Relaxed structures: Ia-3 La2O3(110) on P-4m2 AlInAs2(100) [zincblende (110)]

1 cell of La2O3(110) on 4 of AlInAs2(100), with [1-11] along [021]; the film is strained by +4.1% and +3.3% in the plane and −3.2% along its normal. The learned potential PET-MAD placed the film on the substrate, for up to three pairs of terminations. DFT then relaxed up to 6 Å on each side of the interface, with the rest of the substrate held and the rest of the film rigid, and the same atoms of each slab alone.

The interface (24 Al, 48 As, 24 In, 40 La and 60 O atoms), relaxed in r2SCAN+rVV10:
196
Lattice="8.2796 5.8982 0 -8.2796 5.8982 0 0 0 56" pbc="T T F"
As -2.072 4.077 6.924
As 2.068 4.077 6.924
As -2.072 9.975 6.924
As 2.068 9.975 6.924
In -4.142 5.458 7.578
In -0.002 5.458 7.578
In 4.138 5.458 7.578
In -0.002 11.357 7.578
Al -2.068 2.947 9.105
Al 2.072 2.947 9.105
Al -2.068 8.846 9.105
Al 2.072 8.846 9.105
As 0.001 1.599 9.17
As -4.139 7.498 9.17
As 0.001 7.498 9.17
As 4.141 7.498 9.17
As -2.066 4.267 11.227
As 2.073 4.267 11.227
As -2.066 10.165 11.227
As 2.073 10.165 11.227
In -4.136 5.884 11.265
In 0.004 5.884 11.265
In 4.144 5.884 11.265
In 0.004 11.782 11.265
As 0 1.601 13.311
Al -2.07 2.949 13.311
Al 2.07 2.949 13.311
As -4.14 7.499 13.311
As 0 7.499 13.311
As 4.14 7.499 13.311
Al -2.07 8.847 13.311
Al 2.07 8.847 13.311
In 0 0 15.381
As -2.07 4.297 15.381
As 2.07 4.297 15.381
In -4.14 5.898 15.381
In 0 5.898 15.381
In 4.14 5.898 15.381
As -2.07 10.195 15.381
As 2.07 10.195 15.381
As 0 1.601 17.451
Al -2.07 2.949 17.451
Al 2.07 2.949 17.451
As -4.14 7.499 17.451
As 0 7.499 17.451
As 4.14 7.499 17.451
Al -2.07 8.847 17.451
Al 2.07 8.847 17.451
In 0 0 19.52
As -2.07 4.297 19.52
As 2.07 4.297 19.52
In -4.14 5.898 19.52
In 0 5.898 19.52
In 4.14 5.898 19.52
As -2.07 10.195 19.52
As 2.07 10.195 19.52
As 0 1.601 21.59
Al -2.07 2.949 21.59
Al 2.07 2.949 21.59
As -4.14 7.499 21.59
As 0 7.499 21.59
As 4.14 7.499 21.59
Al -2.07 8.847 21.59
Al 2.07 8.847 21.59
In 0 0 23.66
As -2.07 4.297 23.66
As 2.07 4.297 23.66
In -4.14 5.898 23.66
In 0 5.898 23.66
In 4.14 5.898 23.66
As -2.07 10.195 23.66
As 2.07 10.195 23.66
As 0.001 1.586 25.737
Al -2.072 2.927 25.697
Al 2.071 2.946 25.726
As -4.134 7.522 25.699
As -0.003 7.506 25.704
As 4.13 7.495 25.721
Al 2.052 8.859 25.736
Al -2.057 8.873 25.77
As -2.096 4.313 27.699
In 4.183 5.845 27.741
In -4.187 5.874 27.711
In 0.014 5.856 27.714
As 2.095 4.267 27.799
As 2.015 10.179 27.821
In -0.021 0.085 27.877
As -2.022 10.138 27.93
Al -2.147 2.949 29.729
Al 2.076 8.578 29.726
Al 2.132 2.828 29.831
Al -2.067 8.459 29.847
As 0.041 7.25 29.898
As -4.177 7.31 29.855
As 4.186 7.392 29.852
As -0.044 1.666 30.009
O -2.235 3.903 31.237
O 2.068 9.355 31.298
O 2.223 3.764 31.367
O -2.104 9.214 31.447
La -0.022 4.681 31.636
La 4.457 4.97 31.571
La -0.01 10.681 31.625
La -4.485 5.015 31.864
O 6.418 5.888 32.441
O -6.542 5.972 32.409
O 0.044 6.339 33.245
La -2.335 2.034 33.255
O 3.749 6.241 33.304
La 1.996 7.905 33.427
La 2.045 2.006 33.464
O -3.996 6.808 33.475
O -0.191 3.322 33.552
O -4.283 3.543 33.732
La -1.83 7.895 33.677
O 0.119 9.402 33.716
La 0.22 5.027 35.275
O -6.509 6.369 35.336
O 6.159 6.796 35.306
O 2.311 3.601 35.396
O -2.443 9.494 35.415
La 4.064 5.344 35.482
La -4.228 5.414 35.462
O -1.893 6.353 35.598
O 1.928 6.747 35.573
La -0.359 10.947 35.57
O -4.12 3.62 37.086
La 1.711 2.063 37.17
O -0.262 3.666 37.169
O 0.059 9.204 37.277
La -2.159 2.096 37.377
La -2.159 7.994 37.378
O -4.388 6.79 37.48
O 4.22 6.428 37.583
La 2.253 8.033 37.587
O -0.208 0.576 37.668
La -3.966 5.043 39.111
O -2.404 9.648 39.148
O 2.038 3.362 39.161
La -0.094 4.718 39.313
O -1.853 6.475 39.281
La -0.101 10.572 39.316
O 1.666 6.481 39.351
O -2.217 3.357 39.473
La 3.78 5.038 39.519
O 2.221 9.653 39.479
O 0.022 0.575 40.962
O -4.399 6.428 41.048
La -2.429 8.02 41.047
O 4.2 6.792 41.153
La 1.98 2.098 41.252
La 1.981 8.003 41.255
O -0.248 9.203 41.357
La -1.889 2.074 41.462
O 3.936 3.621 41.543
O 0.082 3.663 41.461
O 1.736 6.346 43.027
O -2.102 6.731 43.038
La 0.178 10.958 42.989
O -2.467 3.613 43.23
La -4.228 5.375 43.195
La 4.056 5.423 43.19
O 2.288 9.514 43.16
La -0.355 5.05 43.395
O 6.362 6.342 43.356
O -6.364 6.738 43.35
O 4.135 3.629 44.824
La 1.696 7.965 44.91
O -0.269 9.557 44.893
O 0.076 3.316 45.04
La -2.151 2.106 45.101
La -2.147 7.995 45.094
O 3.905 6.819 45.179
La 2.278 2.168 45.272
O -4.067 6.456 45.321
O -0.214 6.459 45.383
O -2.404 3.747 46.933
La 4.311 5.122 46.874
O 2.028 9.324 46.883
O 6.383 6.479 46.982
La -0.108 10.657 47.059
La -0.108 4.676 47.169
O -6.587 6.554 47.183
O -2.182 9.261 47.185
O 2.23 3.702 47.292
La -4.426 5.173 47.414
O -0.16 6.606 48.518
O 3.789 6.619 48.537
La -2.53 2.207 48.693
O -4.064 7.085 48.801
La 1.955 2.128 48.865
O -0.197 2.908 48.893
La 2.021 8.143 48.86
La -1.793 8.022 49.049
O -4.37 3.567 49.13
O 0.015 9.499 49.062

The strained slab of Ia-3 La2O3(110) alone (40 La and 60 O atoms), relaxed in r2SCAN+rVV10:
100
Lattice="8.2796 5.8982 0 -8.2796 5.8982 0 0 0 30.72" pbc="T T F"
O 1.942 9.25 6.526
La 4.403 4.973 6.581
O -2.331 4.027 6.651
La -0.097 4.588 6.745
O 6.368 6.293 6.747
La -0.069 10.582 6.76
O 2.225 3.951 6.856
La -4.6 4.889 6.901
O -2.346 9.332 6.915
O -6.679 6.203 7.015
O -0.016 6.383 8.141
La -2.411 2.099 8.221
O 3.89 6.393 8.304
La 2.063 2.068 8.433
O -4.078 6.735 8.439
La 1.944 7.934 8.47
O -0.194 3.285 8.582
La -1.933 7.894 8.73
O -4.44 3.59 8.798
O 0.058 9.484 8.798
La 0.21 5.011 10.311
O -6.529 6.333 10.338
O 6.184 6.754 10.297
O 2.29 3.611 10.465
La 4.054 5.349 10.491
La -4.256 5.405 10.491
O -2.507 9.483 10.511
O -1.909 6.307 10.649
O 1.888 6.692 10.627
La -0.363 10.949 10.678
O -4.122 3.6 12.116
La 1.708 2.043 12.2
O -0.264 3.646 12.199
O 0.057 9.184 12.307
La -2.161 2.076 12.407
La -2.161 7.974 12.408
O -4.39 6.77 12.511
O 4.218 6.408 12.613
La 2.251 8.013 12.617
O -0.21 0.556 12.698
La -3.968 5.023 14.141
O 2.036 3.342 14.191
O -2.406 9.628 14.178
La -0.097 4.698 14.343
O -1.855 6.455 14.312
La -0.104 10.552 14.346
O 1.664 6.461 14.381
O -2.22 3.337 14.503
La 3.778 5.019 14.549
O 2.219 9.633 14.509
O 0.02 0.555 15.992
O -4.401 6.408 16.078
La -2.431 8 16.077
O 4.198 6.772 16.184
La 1.978 2.078 16.282
La 1.979 7.983 16.285
O -0.25 9.183 16.387
La -1.891 2.054 16.492
O 0.08 3.643 16.491
O 3.934 3.6 16.573
La 0.176 10.938 18.02
O 1.733 6.326 18.058
O -2.105 6.711 18.068
La -4.23 5.355 18.226
La 4.053 5.403 18.22
O 2.286 9.493 18.19
O -2.47 3.593 18.26
La -0.357 5.03 18.425
O 6.36 6.322 18.387
O -6.366 6.718 18.38
O 4.133 3.609 19.854
La 1.694 7.945 19.94
O -0.271 9.537 19.923
La -2.153 2.086 20.131
O 0.074 3.296 20.07
La -2.149 7.974 20.124
O 3.903 6.799 20.209
La 2.276 2.148 20.302
O -4.069 6.436 20.351
O -0.216 6.439 20.413
La 4.309 5.102 21.905
O 2.026 9.304 21.913
O -2.406 3.727 21.963
O 6.381 6.459 22.012
La -0.11 10.637 22.09
La -0.11 4.656 22.199
O -6.589 6.534 22.213
O -2.184 9.241 22.215
O 2.228 3.682 22.322
La -4.428 5.154 22.444
O -0.163 6.586 23.548
O 3.786 6.599 23.568
La -2.532 2.187 23.723
O -4.066 7.065 23.831
La 1.953 2.108 23.895
O -0.199 2.888 23.923
La 2.019 8.123 23.89
La -1.795 8.002 24.079
O 0.013 9.479 24.092
O -4.372 3.547 24.16

The interface (24 Al, 48 As, 24 In, 40 La and 60 O atoms), relaxed in r2SCAN+rVV10:
196
Lattice="8.2796 5.8982 0 -8.2796 5.8982 0 0 0 56" pbc="T T F"
As -2.072 4.077 6.902
As 2.068 4.077 6.902
As -2.072 9.975 6.902
As 2.068 9.975 6.902
In -4.142 5.458 7.556
In -0.002 5.458 7.556
In 4.138 5.458 7.556
In -0.002 11.357 7.556
As 0.001 1.599 9.148
Al -2.068 2.947 9.083
Al 2.072 2.947 9.083
As -4.139 7.498 9.148
As 0.001 7.498 9.148
As 4.141 7.498 9.148
Al -2.068 8.846 9.083
Al 2.072 8.846 9.083
As -2.066 4.267 11.205
As 2.073 4.267 11.205
In -4.136 5.884 11.244
In 0.004 5.884 11.244
In 4.144 5.884 11.244
As -2.066 10.165 11.205
As 2.073 10.165 11.205
In 0.004 11.782 11.244
As 0 1.601 13.289
Al -2.07 2.949 13.289
Al 2.07 2.949 13.289
As -4.14 7.499 13.289
As 0 7.499 13.289
As 4.14 7.499 13.289
Al -2.07 8.847 13.289
Al 2.07 8.847 13.289
In 0 0 15.359
As -2.07 4.297 15.359
As 2.07 4.297 15.359
In -4.14 5.898 15.359
In 0 5.898 15.359
In 4.14 5.898 15.359
As -2.07 10.195 15.359
As 2.07 10.195 15.359
As 0 1.601 17.429
Al -2.07 2.949 17.429
Al 2.07 2.949 17.429
As -4.14 7.499 17.429
As 0 7.499 17.429
As 4.14 7.499 17.429
Al -2.07 8.847 17.429
Al 2.07 8.847 17.429
In 0 0 19.499
As -2.07 4.297 19.499
As 2.07 4.297 19.499
In -4.14 5.898 19.499
In 0 5.898 19.499
In 4.14 5.898 19.499
As -2.07 10.195 19.499
As 2.07 10.195 19.499
As 0 1.601 21.569
Al -2.07 2.949 21.569
Al 2.07 2.949 21.569
As -4.14 7.499 21.569
As 0 7.499 21.569
As 4.14 7.499 21.569
Al -2.07 8.847 21.569
Al 2.07 8.847 21.569
In 0 0 23.639
As -2.07 4.297 23.639
As 2.07 4.297 23.639
In -4.14 5.898 23.639
In 0 5.898 23.639
In 4.14 5.898 23.639
As -2.07 10.195 23.639
As 2.07 10.195 23.639
As 0.008 1.596 25.704
Al -2.053 2.949 25.704
Al 2.076 2.969 25.725
As -4.144 7.502 25.696
As -0.016 7.482 25.729
As 4.146 7.494 25.724
Al 2.052 8.823 25.665
Al -2.081 8.866 25.733
In -4.111 5.841 27.711
As 2.005 10.245 27.682
As -2.047 4.269 27.775
As 2.103 4.278 27.82
In 0.016 5.871 27.807
In 4.153 5.927 27.832
In 8.184 5.96 27.817
As -2.093 10.149 27.867
Al 2.051 8.396 29.222
Al 2.111 2.693 29.764
Al -2.172 8.523 29.8
As -0.032 1.548 29.947
Al -2.027 2.943 29.878
As -4.173 7.188 29.893
As 0.029 7.391 30.029
As 4.129 7.517 30.007
O 2.193 3.487 31.318
O -2.021 3.844 31.396
O -2.239 9.287 31.372
La -0.315 10.762 31.66
La -4.311 4.745 31.849
La 4.121 4.91 31.895
La 0.3 4.838 32.005
O -6.432 5.551 32.289
O 2.251 5.991 32.544
O 6.21 6 32.536
La 2.269 1.753 33.346
O -4.372 3.116 33.517
O -0.1 9.381 33.525
La -2.095 2.184 33.622
O -3.875 6.227 33.585
La -2.121 8.052 33.633
O 0.194 3.17 33.714
O 4.031 3.438 33.782
O -0.418 6.311 33.765
La 1.727 7.758 33.879
La -4.472 4.758 35.427
O -6.432 6.448 35.371
O 6.254 6.384 35.384
La -0.037 4.799 35.626
O 2.155 6.009 35.591
La -0.086 10.746 35.575
O -2.259 3.586 35.667
La 4.345 4.845 35.805
O -1.974 9.142 35.785
O 1.894 9.221 35.885
La -1.859 1.855 37.343
O -4.139 6.082 37.392
O -0.301 6.467 37.381
La 2.014 1.539 37.549
O 0.251 3.3 37.514
La 2.018 7.39 37.544
O 3.775 3.302 37.584
O -0.121 0.177 37.704
O 4.325 6.471 37.711
La -2.392 7.763 37.749
O 2.123 9.193 39.195
O -2.299 3.249 39.278
La -0.326 4.852 39.279
O -1.978 9.507 39.386
La -4.196 4.818 39.486
La 4.083 4.819 39.486
O 1.855 6.023 39.589
O -6.096 6.385 39.691
La 0.216 10.678 39.696
O -2.245 6.339 39.777
La 2.276 7.77 41.219
O 3.839 3.165 41.257
O 0.001 3.553 41.27
La -2.132 2.196 41.422
O 4.39 6.338 41.39
La -2.139 8.139 41.425
O -0.371 0.433 41.459
La 1.743 1.876 41.628
O -4.255 3.558 41.581
O 0.184 9.058 41.588
O -2.015 6.34 43.071
La 3.814 4.793 43.156
O 1.843 6.385 43.156
O -6.117 6.021 43.262
La -0.057 4.817 43.361
La -0.056 10.708 43.364
O -2.285 9.508 43.465
O -1.955 3.252 43.569
La -3.926 4.841 43.571
O 1.899 3.294 43.651
O -0.311 0.585 45.115
O 4.165 6.106 45.138
La -1.861 7.736 45.082
O 0.271 9.194 45.23
La 2.044 1.491 45.263
O -4.503 3.279 45.286
La 2.003 7.452 45.267
La -2.419 1.879 45.435
O -3.969 6.447 45.429
O -0.119 6.044 45.458
O 2.22 3.306 46.951
O -2.271 9.205 46.951
La -0.275 10.784 47.029
O -2.031 3.593 47.172
La -4.288 4.822 47.329
La 4.112 4.857 47.288
O -6.426 6.072 47.314
O 2.165 6.408 47.449
La 0.179 4.797 47.527
O 6.082 6.413 47.628
O -3.821 6.567 48.742
O 0.147 9.348 48.809
La 2.374 2.008 48.851
O 3.847 8.828 48.927
La -2.116 2.291 49.038
O -0.311 6.474 49.009
La -2.151 8.092 48.974
O 0.112 2.866 49.124
O 4.122 3.548 49.214
La 1.663 7.798 49.201

The strained slab of Ia-3 La2O3(110) alone (40 La and 60 O atoms), relaxed in r2SCAN+rVV10:
100
Lattice="8.2796 5.8982 0 -8.2796 5.8982 0 0 0 30.72" pbc="T T F"
O 2.164 3.363 6.523
O -2.228 9.191 6.588
La -0.439 10.703 6.649
O -2.008 4.03 6.794
La 4.052 4.682 6.841
La -4.181 4.789 6.818
O -6.448 5.71 6.908
La 0.317 4.716 6.97
O 2.261 6.202 7.111
O 6.198 6.191 7.154
La 2.228 1.76 8.259
O -4.433 3.193 8.376
La -2.117 2.264 8.511
O -3.916 6.268 8.498
O -0.03 9.433 8.48
La -2.104 8.049 8.608
O 0.189 3.159 8.725
O -0.315 6.325 8.694
O 4.028 3.473 8.797
La 1.751 7.701 8.8
O -6.435 6.374 10.35
O 6.275 6.353 10.285
La -4.498 4.767 10.386
O 2.174 5.998 10.485
O -2.289 3.601 10.634
La -0.059 4.802 10.575
La -0.066 10.727 10.576
La 4.372 4.841 10.769
O -1.946 9.146 10.773
O 1.938 9.185 10.845
La -1.86 1.853 12.29
O -4.14 6.08 12.338
O -0.302 6.465 12.328
La 2.014 1.537 12.496
O 0.251 3.297 12.461
O 3.775 3.3 12.531
La 2.018 7.387 12.49
O -0.122 0.175 12.651
O 4.324 6.469 12.657
La -2.392 7.761 12.696
O 2.122 9.191 14.141
O -2.3 3.247 14.224
La -0.327 4.849 14.225
O -1.978 9.505 14.332
La -4.196 4.816 14.432
La 4.083 4.817 14.433
O 1.854 6.021 14.536
O -6.097 6.383 14.638
La 0.215 10.676 14.642
O -2.246 6.337 14.723
O 3.839 3.163 16.203
O 0 3.55 16.216
La 2.276 7.768 16.166
O 4.389 6.336 16.337
O -0.371 0.431 16.406
La -2.132 2.194 16.368
La -2.139 8.137 16.371
O -4.255 3.556 16.528
O 0.184 9.056 16.535
La 1.742 1.874 16.574
O -2.016 6.338 18.018
La 3.813 4.791 18.102
O 1.843 6.383 18.103
O -6.117 6.019 18.209
La -0.057 4.814 18.308
La -0.057 10.706 18.311
O -2.285 9.506 18.412
O -1.955 3.25 18.516
La -3.926 4.839 18.517
O 1.899 3.292 18.598
La -1.861 7.733 20.029
O -0.312 0.583 20.062
O 4.164 6.104 20.084
La 2.044 1.489 20.21
O -4.504 3.277 20.233
La 2.002 7.45 20.214
O 0.271 9.192 20.177
La -2.42 1.877 20.382
O -0.12 6.042 20.404
O -3.969 6.445 20.376
O 2.22 3.304 21.898
O -2.272 9.202 21.898
La -0.276 10.781 21.976
O -2.031 3.591 22.119
La 4.112 4.855 22.235
La -4.289 4.819 22.276
O -6.427 6.07 22.261
O 2.165 6.406 22.395
La 0.179 4.795 22.474
O 6.082 6.411 22.574
O -3.821 6.565 23.688
La 2.374 2.006 23.798
O 0.146 9.345 23.756
La -2.152 8.089 23.921
O 3.847 8.825 23.874
La -2.117 2.289 23.984
O -0.311 6.472 23.956
O 0.112 2.864 24.071
La 1.663 7.795 24.148
O 4.122 3.546 24.16

The interface (24 Al, 48 As, 24 In, 40 La and 60 O atoms), relaxed in r2SCAN+rVV10:
196
Lattice="8.2796 5.8982 0 -8.2796 5.8982 0 0 0 56" pbc="T T F"
As -0.004 1.471 6.713
As -4.144 7.369 6.713
As -0.004 7.369 6.713
As 4.136 7.369 6.713
Al -2.074 2.555 7.456
Al 2.066 2.555 7.456
Al -2.074 8.454 7.456
Al 2.066 8.454 7.456
In 0.002 0.035 8.945
In -4.138 5.933 8.945
In 0.002 5.933 8.945
In 4.142 5.933 8.945
As -2.07 4.321 9.124
As 2.07 4.321 9.124
As -2.07 10.22 9.124
As 2.07 10.22 9.124
As 0 1.577 11.111
As -4.14 7.475 11.111
As 0 7.475 11.111
As 4.14 7.475 11.111
Al -2.07 2.933 11.166
Al 2.07 2.933 11.166
Al -2.07 8.831 11.166
Al 2.07 8.831 11.166
In 0 0 13.209
As -2.07 4.297 13.209
As 2.07 4.297 13.209
In -4.14 5.898 13.209
In 0 5.898 13.209
In 4.14 5.898 13.209
As -2.07 10.195 13.209
As 2.07 10.195 13.209
As 0 1.601 15.278
Al -2.07 2.949 15.278
Al 2.07 2.949 15.278
As -4.14 7.499 15.278
As 0 7.499 15.278
As 4.14 7.499 15.278
Al -2.07 8.847 15.278
Al 2.07 8.847 15.278
In 0 0 17.348
As -2.07 4.297 17.348
As 2.07 4.297 17.348
In -4.14 5.898 17.348
In 0 5.898 17.348
In 4.14 5.898 17.348
As -2.07 10.195 17.348
As 2.07 10.195 17.348
As 0 1.601 19.418
Al -2.07 2.949 19.418
Al 2.07 2.949 19.418
As -4.14 7.499 19.418
As 0 7.499 19.418
As 4.14 7.499 19.418
Al -2.07 8.847 19.418
Al 2.07 8.847 19.418
In 0 0 21.488
As -2.07 4.297 21.488
As 2.07 4.297 21.488
In -4.14 5.898 21.488
In 0 5.898 21.488
In 4.14 5.898 21.488
As -2.07 10.195 21.488
As 2.07 10.195 21.488
As 0 1.601 23.558
Al -2.07 2.949 23.558
Al 2.07 2.949 23.558
As -4.14 7.499 23.558
As 0 7.499 23.558
As 4.14 7.499 23.558
Al -2.07 8.847 23.558
Al 2.07 8.847 23.558
As -2.071 4.315 25.597
As 2.065 4.311 25.601
In 4.141 5.9 25.627
As -2.073 10.201 25.61
As 2.072 10.239 25.579
In -0.01 0.019 25.651
In -4.125 5.942 25.684
In -0.014 5.925 25.654
Al 2.099 2.95 27.646
Al -2.06 2.961 27.642
Al 2.039 8.879 27.612
As 0.023 1.611 27.747
As -0.044 7.538 27.747
As 4.118 7.548 27.664
Al -2.088 8.972 27.742
As -4.107 7.494 27.844
In -0.009 5.667 29.585
In 4.062 5.851 29.633
As 2.086 4.218 29.706
In -4.137 5.565 29.697
As 2.05 10.027 29.727
In 0.072 11.653 29.717
As -2.036 4.107 29.771
As -2.102 10.262 29.821
O -0.003 6.396 31.585
O 3.964 6.831 31.578
O 0.17 0.835 31.705
O -4.208 6.304 31.736
La -2.095 1.724 31.838
La 2.397 2.051 31.794
La -2.08 7.746 31.836
La 1.704 7.988 32.061
O 4.369 3.121 32.472
O -0.355 9.056 32.491
O -2.02 3.444 33.376
O 1.743 3.418 33.5
La 3.853 5.065 33.474
La -0.071 5.027 33.635
O 2.217 9.79 33.637
La -0.001 10.927 33.657
O 6.045 6.298 33.761
La -3.905 4.996 33.861
O -1.958 6.527 33.936
O 1.886 6.57 33.968
La -1.839 2.131 35.467
O 4.108 3.877 35.519
O -0.282 9.355 35.538
O 0.253 0.72 35.616
O -4.522 6.598 35.621
La 2.005 2.456 35.684
La 1.991 8.418 35.66
O -3.945 3.452 35.799
O -0.145 3.837 35.787
La -2.413 8.054 35.789
O 2.105 6.623 37.286
O 5.963 6.669 37.368
La -0.344 10.964 37.37
O -1.995 6.309 37.477
La -4.214 5.099 37.577
La 4.066 5.099 37.577
O 1.837 9.793 37.68
O 2.166 3.533 37.783
La 0.198 5.138 37.787
O -2.263 9.477 37.868
O -4.458 6.753 39.348
La 2.259 8.046 39.31
O -0.017 0.467 39.361
La -2.149 1.823 39.513
O -3.907 3.58 39.481
La -2.156 7.677 39.516
O -0.388 3.586 39.551
La 1.725 2.143 39.719
O 4.007 6.36 39.673
O 0.166 6.758 39.679
La -4.484 5.125 41.247
O 1.826 9.431 41.247
O -2.033 9.476 41.162
O 2.145 3.897 41.353
La -0.074 5.108 41.455
La -0.075 10.999 41.452
O -2.302 6.308 41.557
La 4.336 5.077 41.662
O -6.398 6.624 41.742
O 6.307 6.666 41.66
O -0.319 3.451 43.227
O -4.157 3.836 43.237
La -1.877 8.062 43.189
La 2.001 2.528 43.389
O 0.233 6.618 43.36
O 3.757 6.616 43.43
La 1.996 8.379 43.395
O -0.139 9.741 43.55
La -2.409 2.155 43.595
O 4.307 3.447 43.556
O -6.2 6.632 45.024
La -0.358 5.069 45.11
O -2.324 6.662 45.093
O 6.301 6.319 45.239
La -4.201 5.099 45.293
La 4.074 5.109 45.301
O 1.851 3.924 45.379
O 2.158 9.459 45.52
La 0.224 11.069 45.472
O -2.269 3.564 45.583
La 2.256 2.227 47.074
O -0.027 6.429 47.083
O 3.82 6.75 47.132
O 4.328 3.584 47.181
La -2.163 7.762 47.259
La -2.163 1.781 47.368
O -4.237 6.366 47.385
O -0.362 9.557 47.383
O 0.175 0.807 47.491
La 1.799 8.177 47.614
O -2.215 3.711 48.718
O 1.734 3.724 48.737
La 3.695 5.21 48.893
O 2.16 10.088 49.001
La -0.034 5.247 49.059
O 6.028 5.911 49.092
La -0.1 11.029 49.065
La -3.848 5.127 49.249
O -2.04 6.604 49.262
O 1.855 6.57 49.33
